Relaxed surfaces of HfZr (P-6m2)

Miller indices refer to the conventional cell with roughly a = 3.2 Å, c = 5.1 Å. A slab's termination, or an adsorbate's site, needn't be the most stable one. Unless it was free, the lattice is the bulk crystal's, which may come from another functional.

A (0001) slab (2 Hf and 2 Zr atoms), relaxed in RPBE with the first 2 atoms held:
4
Lattice="3.2462 0 0 -1.6231 2.8113 0 0 0 22.7407" pbc="T T F"
Hf 0 0 6.414
Zr 0 1.874 8.83
Hf 0 0 11.538
Zr 0 1.874 13.942

A (0001) slab with CO added as an adsorbate (1 C, 6 Hf, 1 O and 6 Zr atoms), relaxed in RPBE with the first 6 atoms held:
14
Lattice="0 5.6226 0 -4.8693 2.8113 0 0 0 22.7407" pbc="T T F"
Zr -3.246 1.874 6.415
Zr 0 1.874 6.415
Zr -1.623 4.686 6.415
Hf 0 0 8.83
Hf -1.623 2.811 8.83
Hf -3.246 5.623 8.83
Zr -3.302 1.938 11.509
Zr -4.842 4.605 11.509
Zr -1.555 4.725 11.482
Hf -1.608 2.724 13.903
Hf -3.314 5.679 13.903
Hf -0.017 5.613 14.331
C -1.715 4.633 15.094
O -2.923 3.935 15.275

A (0001) slab with CO added as an adsorbate (1 C, 6 Hf, 1 O and 6 Zr atoms), relaxed in RPBE with the first 6 atoms held:
14
Lattice="0 5.6226 0 -4.8693 2.8113 0 0 0 22.7407" pbc="T T F"
Hf 0 0 6.414
Hf -1.623 2.811 6.414
Hf -3.246 5.623 6.414
Zr -3.246 1.874 8.83
Zr 0 1.874 8.83
Zr -1.623 4.686 8.83
Hf -4.805 2.774 11.47
Hf -1.679 2.751 11.495
Hf -3.222 5.701 11.495
Zr -1.67 4.644 13.889
Zr -4.857 4.747 13.889
Zr -3.265 1.885 14.412
C -0.11 0.063 15.176
O -1.309 0.756 15.307

A (0001) slab with CO added as an adsorbate (1 C, 6 Hf, 1 O and 6 Zr atoms), relaxed in RPBE with the first 6 atoms held:
14
Lattice="0 5.6226 0 -4.8693 2.8113 0 0 0 22.7407" pbc="T T F"
Hf 0 0 6.414
Hf -1.623 2.811 6.414
Hf -3.246 5.623 6.414
Zr -3.246 1.874 8.83
Zr 0 1.874 8.83
Zr -1.623 4.686 8.83
Hf -4.811 2.782 11.508
Hf -1.695 2.772 11.489
Hf -3.253 5.704 11.488
Zr -0.03 1.912 13.924
Zr -1.669 4.698 13.919
Zr -3.262 1.886 14.47
C -1.56 0.903 15.264
O -0.362 0.211 15.403

A (0001) slab (6 Hf and 6 Zr atoms), relaxed in RPBE with the first 6 atoms held:
12
Lattice="0 5.6226 0 -4.8693 2.8113 0 0 0 22.7407" pbc="T T F"
Zr -3.246 1.874 6.415
Zr 0 1.874 6.415
Zr -1.623 4.686 6.415
Hf 0 0 8.83
Hf -1.623 2.811 8.83
Hf -3.246 5.623 8.83
Zr -3.258 1.883 11.536
Zr -4.868 4.671 11.536
Zr -1.609 4.694 11.536
Hf -1.623 2.81 13.93
Hf -3.247 5.623 13.93
Hf -0.001 5.622 13.952
